Relaxed structures from a DFT study of an O vacancy near the interface of amorphous HfO2 on amorphous InGaZnO4

They can include metastable forms and reference structures, such as a clean host or a free molecule. Learned potentials proposed many of the starting structures, and made any amorphous part.

A periodic cell (Ga20Hf40In20O159Zn20, charge +1, net moment 1 μB), relaxed in r2SCAN:
259
Lattice="11 0 0 0 11 0 0 0 26.3517" pbc="T T T"
O 7.952 1.038 0.015
O 6.113 8.362 0.075
In 1.778 9.281 0.245
O 5.26 0.075 0.425
O 4.469 5.643 0.418
Ga 0.859 4.338 0.696
O 3.489 8.216 0.66
O 10.326 5.532 0.789
In 9.602 2.115 0.91
Zn 5.285 2.016 1.008
O 0.252 7.893 1.173
O 7.644 9.775 1.506
Zn 6.997 7.468 1.59
O 7.181 5.399 1.747
In 4.931 9.566 1.787
In 1.914 1.039 1.864
O 0.747 2.82 1.938
In 9.724 9.535 1.886
O 0.818 10.239 1.857
O 1.832 5.375 1.967
Zn 7.334 0.603 2.056
O 3.678 2.187 2.151
Ga 9.027 5.486 2.166
In 3.697 6.536 2.162
O 8.774 7.416 2.337
O 6.669 2.41 2.353
O 9.335 0.787 2.615
O 9.241 3.641 2.622
Ga 0.728 6.798 2.588
O 3.296 10.504 2.698
O 5.361 7.749 2.766
Zn 2.966 3.781 2.902
Zn 6.206 4.172 3.011
O 2.117 7.784 3.244
O 5.883 10.889 3.38
O 4.496 4.886 3.478
Ga 1.82 9.639 3.542
O 10.454 5.916 3.627
Zn 4.299 1.008 3.671
In 0.1 3.825 3.749
Zn 8.226 2.452 3.895
O 10.338 9.237 3.918
O 1.313 0.613 4.045
In 10.289 0.308 4.558
O 1.966 3.992 4.564
In 9.119 7.577 4.558
In 5.8 7.34 4.745
Ga 6.907 10.459 4.811
O 7.465 6.062 4.857
O 7.348 8.736 4.915
O 6.797 3.298 4.988
O 8.263 0.72 5.207
O 10.228 2.597 5.154
O 3.887 6.658 5.268
O 2.561 9.588 5.28
O 3.827 1.89 5.358
In 3.602 4.603 5.657
In 2.176 0.616 6.024
Zn 5.541 2.16 6.095
Ga 7.164 4.724 6.085
Ga 3.079 8.059 6.11
O 6.045 0.135 6.316
O 0.168 10.587 6.402
O 9.883 7.502 6.499
O 4.863 8.502 6.741
Ga 10.764 3.129 6.848
O 5.521 4.992 6.979
Zn 0.324 8.706 7
Ga 7.848 0.986 7.077
O 0.137 4.84 7.33
O 1.85 7.535 7.322
O 8.396 4.805 7.433
O 1.124 1.942 7.459
Ga 4.96 10.19 7.469
Ga 9.733 6.086 7.633
Zn 5.618 6.951 7.625
O 9.372 2.177 7.748
O 6.629 2.258 7.727
O 3.055 4.376 7.739
O 3.25 10.798 7.739
O 8.608 10.567 7.961
In 10.577 0.458 8.2
Zn 1.686 5.786 8.169
O 7.196 7.35 8.636
Zn 2.336 2.712 8.808
Ga 4.738 4.437 8.765
O 0.752 9.662 8.938
In 8.067 3.4 8.997
O 5.802 10.437 9.064
O 4.579 6.341 9.182
In 7.585 9.275 9.207
O 10.103 6.657 9.312
Ga 2.498 10.251 9.349
Zn 5.704 1.379 9.517
O 4.229 2.771 9.532
O 6.36 4.473 9.939
O 1.992 6.158 10.136
O 2.279 0.828 10.24
O 3.594 9.027 10.217
O 10.313 0.523 10.285
O 7.461 1.83 10.297
O 1.21 3.252 10.382
Ga 3.447 7.19 10.425
In 6.397 6.583 10.467
Ga 10.846 9.67 10.548
O 9.048 4.021 10.814
Ga 9.632 5.8 10.798
O 9.082 9.313 10.76
O 6.457 8.736 11.092
Zn 0.715 1.535 11.19
Ga 1.575 4.779 11.295
Ga 4.992 9.903 11.286
O 5.094 0.751 11.381
In 8.645 0.715 11.621
In 3.488 2.019 11.58
Zn 6.826 3.305 11.603
O 8.148 6.54 11.673
O 4.623 6.735 11.836
O 0.993 9.465 11.882
O 10.998 5.511 12.023
O 3.17 4.106 12.088
In 8.236 8.599 12.496
O 10.594 1.497 12.768
In 9.71 3.37 12.755
O 7.854 2.243 12.949
Ga 4.341 5.256 12.872
O 4.373 9.557 13.003
O 7.6 10.576 13.023
O 6.05 4.456 13.083
O 2.444 1.206 13.27
Ga 0.878 8.455 13.325
Zn 7.481 5.77 13.45
O 1.876 6.834 13.456
O 10.163 7.796 13.738
O 0.718 3.834 13.762
Zn 5.59 8.482 13.909
O 9.123 4.893 14.023
O 7.279 7.622 14.044
Zn 3.238 10.568 14.145
Hf 0.224 5.728 14.17
Hf 6.976 1.02 14.504
Hf 1.036 1.954 14.495
O 5.109 2.101 14.738
O 4.239 5.546 14.697
O 1.867 8.975 14.811
Hf 5.661 4.017 15.334
Hf 3.038 7.199 15.282
Zn 8.911 7.567 15.322
O 10.13 2.602 15.443
O 8.322 0.071 15.58
O 0.371 0.296 15.618
O 7.436 2.83 15.552
O 4.721 8.265 15.589
O 1.584 5.788 15.759
O 5.722 10.841 15.753
O 2.251 2.592 15.955
O 7.031 5.38 15.977
O 10.063 6.044 15.961
Hf 8.943 4.198 16.084
O 3.022 10.921 16.069
Hf 9.676 0.977 16.537
Hf 4.385 1.328 16.55
Hf 1.3 9.804 16.728
O 7.752 8.043 16.776
O 4.774 3.551 17.011
Hf 6.008 9.225 17.045
O 10.759 8.253 17.094
O 2.413 7.837 17.165
O 10.986 4.173 17.421
Hf 0.619 6.4 17.447
Hf 1.825 3.303 17.752
O 8.439 4.633 17.941
O 10.259 10.565 17.941
O 5.824 1.369 18.034
Hf 6.888 6.135 17.993
O 5.303 7.523 18.016
O 9.229 2.007 18.24
Hf 9.07 8.762 18.275
O 3.335 2.023 18.386
O 7.478 10.05 18.379
O 2.091 10.225 18.448
O 2.155 5.189 18.554
O 4.869 9.997 18.579
O 0.823 1.984 18.908
Hf 3.555 8.441 19.028
Hf 5.204 3.08 19.107
Hf 9.914 3.812 19.201
O 5.888 4.981 19.179
O 10.625 5.999 19.247
O 8.154 7.15 19.176
Hf 9.895 0.636 19.68
O 1.656 7.741 19.697
Hf 6.318 0.227 19.762
Hf 2.557 0.717 19.827
O 10.036 8.707 20.041
O 6.854 2.382 20.173
O 4.568 1.228 20.44
Hf 1.442 5.786 20.406
O 8.676 4.75 20.469
O 4.262 7.463 20.642
O 8.273 0.005 20.689
O 0.565 0.113 20.712
O 0.49 4.061 20.704
O 3.034 9.834 20.659
O 9.678 2.318 20.807
O 4.23 3.83 20.773
Hf 9.299 6.645 20.898
Hf 0.801 9.052 21.111
O 2.297 2.006 21.447
O 6.051 9.922 21.462
Hf 7.624 3.493 21.68
Hf 4.639 5.67 21.689
O 0.202 6.953 21.764
O 7.953 7.799 21.826
Hf 0.42 2.356 21.923
O 6.553 5.205 22.119
O 2.55 5.86 22.054
Hf 4.181 2.313 22.325
Hf 4.227 9.2 22.293
Hf 7.985 9.744 22.351
O 2.131 8.625 22.638
O 10.157 9.489 22.577
O 4.05 0.193 22.844
O 8.976 5.597 22.827
O 6.214 2.434 22.858
O 5.109 7.354 23.093
O 4.195 4.268 23.223
O 8.76 2.894 23.275
O 0.6 0.852 23.451
O 0.481 3.464 23.541
Hf 7.29 6.696 23.524
Hf 1.555 6.914 23.508
O 8.574 0.086 23.95
O 7.311 8.745 24.065
O 3.316 2.115 24.306
Hf 9.678 4.444 24.398
Hf 10.437 10.41 24.385
O 6.175 0.306 24.531
O 4.035 9.243 24.509
Hf 7.338 2.015 24.581
O 0.116 6.008 24.628
O 2.993 6.296 24.728
O 5.947 5.801 24.843
Hf 4.177 0.23 24.876
O 0.654 8.599 24.91
Hf 1.236 2.035 25.01
Hf 4.011 4.295 25.192
O 8.53 6.363 25.206
Hf 4.638 7.381 25.306
O 8.21 3.644 25.612
O 5.591 3.029 25.718
Hf 7.309 10.014 25.758
O 10.866 0.75 25.939
O 10.744 3.283 25.893
Hf 10.182 7.272 25.889
O 9.338 9.245 25.906
O 2.261 3.681 26.009
O 2.428 0.361 26.086
Zn 6.79 4.801 26.304

A periodic cell (Ga20Hf40In20O159Zn20, charge +2), relaxed in HSE06:
259
Lattice="11 0 0 0 11 0 0 0 26.3517" pbc="T T T"
O 7.958 1.051 0.023
O 6.099 8.385 0.09
In 1.759 9.302 0.249
O 5.262 0.089 0.442
O 4.443 5.668 0.424
Ga 0.854 4.335 0.706
O 3.462 8.238 0.659
O 10.347 5.559 0.815
In 9.616 2.095 0.907
Zn 5.271 2.026 1.012
O 0.204 7.925 1.19
O 7.685 9.769 1.492
Zn 6.982 7.45 1.581
O 7.175 5.383 1.737
In 4.917 9.564 1.764
In 1.918 1.039 1.87
In 9.727 9.524 1.893
O 0.818 10.247 1.876
Zn 7.321 0.594 2.026
O 0.772 2.827 1.964
O 1.826 5.383 1.974
In 3.666 6.552 2.144
O 3.666 2.184 2.171
Ga 9.02 5.479 2.161
O 6.643 2.399 2.381
O 8.737 7.386 2.386
O 9.318 0.824 2.634
O 9.251 3.647 2.618
Ga 0.699 6.795 2.572
O 3.303 10.502 2.695
O 5.33 7.749 2.754
Zn 2.954 3.785 2.904
Zn 6.183 4.175 3
O 2.089 7.784 3.228
O 5.896 10.866 3.372
O 4.478 4.895 3.502
Ga 1.845 9.639 3.532
O 10.454 5.907 3.635
Zn 4.312 0.994 3.664
In 0.096 3.832 3.753
Zn 8.215 2.435 3.856
O 10.258 9.25 3.925
O 1.31 0.588 4.059
In 10.287 0.305 4.553
O 1.963 3.992 4.575
In 9.082 7.571 4.559
In 5.778 7.339 4.712
Ga 6.914 10.448 4.804
O 7.413 6.068 4.893
O 7.309 8.718 4.928
O 6.802 3.282 4.99
O 10.25 2.588 5.148
O 8.271 0.695 5.219
O 3.891 6.684 5.277
O 2.556 9.578 5.277
O 3.831 1.835 5.37
In 3.564 4.658 5.65
In 2.17 0.592 6.023
Zn 5.553 2.134 6.075
Ga 7.139 4.705 6.087
Ga 3.077 8.072 6.128
O 6.051 0.119 6.306
O 0.154 10.577 6.403
O 9.865 7.464 6.481
O 4.856 8.497 6.748
Ga 10.766 3.096 6.844
O 5.492 4.981 6.958
Zn 0.298 8.686 6.977
Ga 7.849 0.964 7.076
O 0.123 4.808 7.319
O 1.828 7.518 7.297
O 8.374 4.781 7.428
O 1.121 1.912 7.456
Ga 4.962 10.187 7.459
Ga 9.722 6.048 7.615
Zn 5.603 6.95 7.633
O 6.64 2.239 7.716
O 3.045 4.38 7.709
O 3.245 10.764 7.73
O 9.377 2.158 7.753
O 8.602 10.555 7.971
In 10.566 0.434 8.199
Zn 1.658 5.778 8.174
O 7.168 7.358 8.646
Ga 4.727 4.436 8.749
Zn 2.329 2.705 8.797
O 0.745 9.662 8.937
In 8.057 3.382 8.988
O 5.813 10.436 9.038
O 4.564 6.327 9.169
In 7.573 9.271 9.211
O 10.087 6.593 9.295
Ga 2.491 10.241 9.346
Zn 5.705 1.373 9.524
O 4.224 2.776 9.505
O 6.359 4.48 9.904
O 1.994 6.139 10.132
O 2.268 0.821 10.219
O 3.58 9.016 10.217
O 10.287 0.494 10.283
O 7.456 1.84 10.301
O 1.232 3.234 10.391
Ga 3.441 7.176 10.416
In 6.385 6.577 10.462
Ga 10.833 9.653 10.542
O 9.089 9.234 10.721
O 9.015 4.014 10.823
Ga 9.609 5.792 10.803
O 6.444 8.743 11.076
Zn 0.704 1.513 11.179
O 5.042 0.738 11.344
Ga 1.572 4.767 11.301
Ga 4.974 9.891 11.295
In 8.656 0.762 11.632
In 3.461 2.022 11.554
Zn 6.872 3.359 11.599
O 8.122 6.535 11.666
O 4.621 6.71 11.801
O 0.978 9.46 11.873
O 10.989 5.5 12.007
O 3.181 4.1 12.075
In 8.217 8.609 12.461
O 10.57 1.517 12.743
In 9.712 3.388 12.77
O 7.857 2.262 12.95
Ga 4.343 5.255 12.868
O 4.39 9.57 13.016
O 7.63 10.59 12.988
O 6.059 4.481 13.076
O 2.423 1.225 13.24
Ga 0.892 8.455 13.319
O 1.883 6.835 13.444
Zn 7.478 5.807 13.491
O 0.711 3.841 13.74
O 10.188 7.787 13.73
O 9.126 4.905 14.018
O 7.309 7.676 14.04
Zn 5.626 8.567 13.98
Zn 3.227 10.592 14.128
Hf 0.224 5.744 14.162
Hf 6.996 1.031 14.505
Hf 1.034 1.973 14.498
O 5.129 2.09 14.733
O 4.241 5.544 14.686
O 1.878 8.976 14.801
Hf 5.666 4.008 15.326
Hf 3.043 7.202 15.279
Zn 8.952 7.612 15.33
O 10.136 2.607 15.436
O 7.443 2.832 15.549
O 8.347 0.083 15.562
O 0.384 0.304 15.621
O 4.726 8.257 15.614
O 1.582 5.807 15.747
O 5.748 10.832 15.748
O 2.236 2.605 15.95
O 7.037 5.376 15.961
O 10.071 6.045 15.951
Hf 8.948 4.208 16.079
O 3.032 10.933 16.055
Hf 9.692 0.98 16.538
Hf 4.407 1.324 16.554
Hf 1.324 9.805 16.723
O 7.763 8.048 16.783
O 4.776 3.517 16.989
O 10.758 8.258 17.088
Hf 6.017 9.228 17.073
O 2.412 7.842 17.16
O 10.996 4.18 17.422
Hf 0.619 6.398 17.439
Hf 1.829 3.302 17.753
O 8.463 4.653 17.931
O 10.253 10.568 17.944
O 5.83 1.359 18.042
Hf 6.906 6.142 17.982
O 5.32 7.531 18.035
O 9.247 2.015 18.236
Hf 9.077 8.766 18.284
O 3.342 2.026 18.381
O 7.479 10.047 18.391
O 2.106 10.225 18.444
O 2.149 5.192 18.55
O 4.872 9.997 18.595
O 0.838 1.983 18.909
Hf 3.559 8.442 19.041
Hf 5.209 3.072 19.105
O 5.91 4.947 19.109
Hf 9.92 3.821 19.202
O 8.163 7.155 19.182
O 10.632 6.004 19.252
Hf 9.899 0.644 19.68
O 1.662 7.746 19.701
Hf 6.319 0.226 19.774
Hf 2.56 0.72 19.823
O 10.04 8.711 20.049
O 6.851 2.377 20.185
O 4.565 1.233 20.442
Hf 1.437 5.794 20.401
O 8.68 4.752 20.472
O 8.278 0.005 20.69
O 0.569 0.12 20.712
O 0.493 4.065 20.704
O 4.252 7.461 20.658
O 3.031 9.836 20.664
O 9.697 2.32 20.797
O 4.272 3.846 20.785
Hf 9.297 6.652 20.897
Hf 0.806 9.055 21.111
O 2.306 2.016 21.444
O 6.056 9.928 21.473
Hf 7.604 3.514 21.678
Hf 4.619 5.683 21.735
O 0.203 6.962 21.762
O 7.96 7.804 21.839
Hf 0.428 2.357 21.916
O 6.545 5.227 22.124
O 2.532 5.853 22.06
Hf 4.183 2.318 22.325
Hf 4.225 9.212 22.298
Hf 7.988 9.748 22.35
O 2.129 8.628 22.641
O 10.157 9.499 22.587
O 8.967 5.602 22.832
O 4.056 0.203 22.854
O 6.212 2.45 22.873
O 5.103 7.368 23.106
O 4.181 4.267 23.238
O 8.754 2.899 23.251
O 0.598 0.862 23.458
O 0.467 3.456 23.55
Hf 7.289 6.706 23.528
Hf 1.551 6.919 23.503
O 8.569 0.093 23.958
O 7.31 8.753 24.069
O 3.308 2.114 24.316
Hf 9.683 4.439 24.375
Hf 10.437 10.417 24.381
O 4.035 9.256 24.51
O 6.174 0.317 24.551
Hf 7.347 2.014 24.567
O 0.113 6.011 24.624
O 2.993 6.308 24.724
Hf 4.179 0.238 24.881
O 5.939 5.825 24.856
O 0.659 8.607 24.925
Hf 1.235 2.046 25.01
Hf 4 4.311 25.202
O 8.534 6.373 25.213
Hf 4.627 7.397 25.307
O 8.21 3.646 25.576
O 5.577 3.057 25.741
Hf 7.323 10.018 25.752
O 10.873 0.756 25.946
O 10.735 3.289 25.916
Hf 10.183 7.277 25.878
O 9.345 9.248 25.888
O 2.253 3.688 26.017
O 2.428 0.36 26.105
Zn 6.799 4.792 26.281

A periodic cell (Ga20Hf40In20O159Zn20, charge +2), relaxed in HSE06:
259
Lattice="11 0 0 0 11 0 0 0 26.3517" pbc="T T T"
O 7.917 1.026 0.027
O 6.123 8.388 0.058
In 1.761 9.312 0.247
O 4.45 5.712 0.434
O 5.221 0.073 0.465
Ga 0.914 4.343 0.72
O 3.487 8.276 0.663
In 9.538 2.162 0.868
O 10.423 5.605 0.884
Zn 5.286 2.005 1.008
O 0.235 7.977 1.13
O 7.697 9.763 1.494
Zn 7.053 7.536 1.579
O 7.245 5.438 1.693
In 4.884 9.573 1.821
In 1.934 1.051 1.921
In 9.749 9.566 1.872
O 0.801 10.297 1.855
O 0.874 2.886 2.016
O 1.902 5.404 1.956
Zn 7.324 0.572 2.068
O 3.711 2.159 2.206
Ga 9.057 5.517 2.241
In 3.688 6.615 2.186
O 8.838 7.455 2.334
O 6.67 2.409 2.376
Ga 0.706 6.784 2.473
O 9.31 0.859 2.617
O 9.288 3.663 2.631
O 5.417 7.751 2.742
Zn 6.223 4.213 2.849
O 3.258 10.462 2.812
Zn 2.982 3.785 2.89
O 2.042 7.834 3.135
O 5.909 10.838 3.404
O 4.559 4.906 3.455
O 10.521 5.936 3.637
Ga 1.69 9.633 3.557
Zn 4.299 0.942 3.709
Zn 8.185 2.48 3.842
In 0.16 3.864 3.784
O 10.35 9.308 3.927
O 1.263 0.644 4.075
In 9.184 7.615 4.542
In 10.237 0.395 4.561
O 2.05 4.067 4.592
O 7.744 5.986 4.586
In 5.903 7.139 4.674
Ga 6.875 10.377 4.872
O 3.821 6.883 4.951
O 7.327 8.646 4.996
O 6.858 3.283 5.086
O 8.213 0.693 5.203
O 10.275 2.687 5.202
O 3.808 1.71 5.405
O 2.169 9.498 5.397
In 3.697 4.879 5.519
Ga 7.345 4.814 5.957
In 2.072 0.641 6.057
Zn 5.491 2.194 6.076
Ga 3.1 8.088 6.085
O 6.015 0.124 6.349
O 5.702 5.596 6.356
O 0.031 10.731 6.439
O 9.976 7.521 6.495
O 4.782 8.564 6.786
Zn 0.467 8.788 6.765
Ga 10.735 3.125 6.932
Ga 7.764 1.04 7.043
O 1.903 7.449 7.291
O 1.087 1.965 7.535
O 8.4 4.936 7.479
Ga 4.858 10.248 7.495
O 3.363 4.466 7.557
O 0.127 4.817 7.557
Zn 5.667 7.067 7.644
O 9.269 2.206 7.704
O 6.527 2.296 7.748
Ga 9.813 6.158 7.668
O 3.114 10.758 7.761
O 8.456 10.616 7.973
Zn 1.845 5.687 8.08
In 10.415 0.389 8.296
O 7.224 7.414 8.693
O 0.61 9.538 8.83
Zn 2.233 2.372 9
In 8.008 3.396 8.978
Ga 4.598 4.448 8.978
O 5.681 10.471 9.108
O 4.604 6.359 9.164
In 7.487 9.356 9.246
Ga 2.339 10.087 9.345
O 10.165 6.851 9.445
Zn 5.61 1.416 9.564
O 4.079 2.777 9.601
O 6.299 4.497 9.893
O 2.099 5.943 10.094
Ga 10.745 8.555 10.142
O 10.123 0.913 10.209
O 3.548 8.96 10.183
O 2.209 0.645 10.262
O 7.334 1.912 10.335
Ga 3.428 7.141 10.427
In 6.396 6.61 10.471
O 1.379 3.023 10.697
O 9.076 4.038 10.747
O 9.133 9.32 10.661
Ga 9.633 5.777 10.868
O 6.433 8.772 11.084
Ga 4.924 9.916 11.244
Zn 0.661 1.175 11.293
O 4.964 0.766 11.392
Ga 1.634 4.682 11.39
O 0.927 8.828 11.478
In 8.621 0.729 11.557
In 3.348 2.008 11.647
Zn 6.801 3.309 11.657
O 8.151 6.555 11.655
O 4.639 6.705 11.801
O 0.053 5.503 11.992
O 3.254 4.098 12.173
In 8.265 8.639 12.426
In 9.754 3.3 12.708
O 10.568 1.404 12.86
O 7.89 2.237 12.936
Ga 4.393 5.28 12.91
O 4.371 9.518 12.963
O 7.618 10.586 12.954
O 6.107 4.499 13.085
Ga 0.944 8.324 13.183
O 2.368 1.095 13.273
O 1.946 6.722 13.438
Zn 7.538 5.81 13.536
O 0.723 3.786 13.71
O 10.23 7.736 13.702
Zn 5.648 8.55 13.918
O 9.174 4.837 13.972
O 7.355 7.696 14.007
Zn 3.247 10.505 14.136
Hf 0.241 5.684 14.168
Hf 7.005 1.007 14.487
Hf 1.002 1.912 14.521
O 5.137 2.078 14.711
O 4.286 5.534 14.726
O 1.864 8.937 14.688
Hf 5.69 3.976 15.33
Hf 3.056 7.17 15.259
Zn 9.01 7.638 15.325
O 8.34 0.042 15.547
O 10.156 2.577 15.472
O 7.461 2.795 15.551
O 4.73 8.251 15.555
O 0.363 0.263 15.656
O 5.739 10.819 15.719
O 1.591 5.773 15.754
O 7.075 5.353 15.926
O 10.075 6.017 15.929
O 2.248 2.557 15.95
O 3.035 10.874 16.05
Hf 8.966 4.182 16.074
Hf 4.394 1.304 16.533
Hf 9.663 0.949 16.552
Hf 1.34 9.763 16.695
O 7.769 8.027 16.76
O 4.777 3.487 16.975
Hf 6.006 9.203 17.039
O 2.41 7.84 17.121
O 10.741 8.237 17.067
O 10.996 4.173 17.417
Hf 0.613 6.378 17.437
Hf 1.825 3.284 17.743
O 8.474 4.638 17.92
O 5.814 1.331 18.021
Hf 6.917 6.121 17.959
O 5.313 7.501 17.995
O 10.197 10.548 17.965
O 9.238 2.005 18.245
Hf 9.058 8.749 18.282
O 3.333 2.005 18.372
O 7.444 10.009 18.374
O 2.057 10.216 18.431
O 2.149 5.173 18.544
O 4.849 9.968 18.56
O 0.824 1.984 18.91
Hf 3.563 8.407 19.031
Hf 5.203 3.045 19.094
O 5.925 4.907 19.063
Hf 9.925 3.808 19.206
O 10.631 5.982 19.25
O 8.154 7.129 19.174
Hf 9.898 0.638 19.687
O 1.655 7.724 19.668
Hf 6.306 0.197 19.756
Hf 2.557 0.697 19.812
O 10.036 8.672 20.042
O 6.845 2.343 20.168
O 4.558 1.207 20.43
Hf 1.443 5.78 20.401
O 8.682 4.733 20.481
O 4.244 7.412 20.635
O 3.039 9.809 20.636
O 0.573 0.105 20.71
O 0.496 4.055 20.709
O 8.271 10.979 20.662
O 9.693 2.308 20.819
O 4.294 3.833 20.788
Hf 9.299 6.64 20.895
Hf 0.802 9.035 21.09
O 2.309 2.004 21.425
O 6.05 9.909 21.455
Hf 7.583 3.488 21.663
Hf 4.611 5.663 21.76
O 0.21 6.956 21.752
O 7.948 7.791 21.819
Hf 0.438 2.341 21.914
O 6.549 5.21 22.122
O 2.525 5.836 22.069
Hf 4.177 2.295 22.328
Hf 4.22 9.201 22.294
Hf 7.989 9.736 22.336
O 2.129 8.618 22.617
O 10.146 9.503 22.567
O 4.057 0.179 22.846
O 8.986 5.629 22.844
O 6.199 2.416 22.86
O 5.114 7.365 23.098
O 8.703 2.93 23.27
O 4.18 4.247 23.255
O 0.612 0.856 23.457
Hf 7.291 6.701 23.513
Hf 1.551 6.923 23.51
O 0.445 3.442 23.552
O 8.554 0.096 23.94
O 7.334 8.737 24.055
O 3.297 2.073 24.297
Hf 9.7 4.424 24.372
Hf 10.428 10.424 24.369
O 4.009 9.242 24.503
O 6.154 0.299 24.562
Hf 7.311 2.006 24.582
O 0.108 6.014 24.628
O 3 6.317 24.721
O 5.934 5.806 24.841
Hf 4.159 0.22 24.886
O 0.654 8.614 24.903
Hf 1.24 2.041 25.024
Hf 4.048 4.333 25.227
O 8.523 6.31 25.244
Hf 4.633 7.404 25.327
O 5.605 3.039 25.729
O 8.279 3.577 25.65
Hf 7.321 10.008 25.749
O 10.826 0.788 25.921
O 10.782 3.325 25.946
Hf 10.177 7.279 25.88
O 9.338 9.244 25.869
O 2.302 3.675 26.016
O 2.41 0.371 26.119
Zn 6.946 4.883 26.225
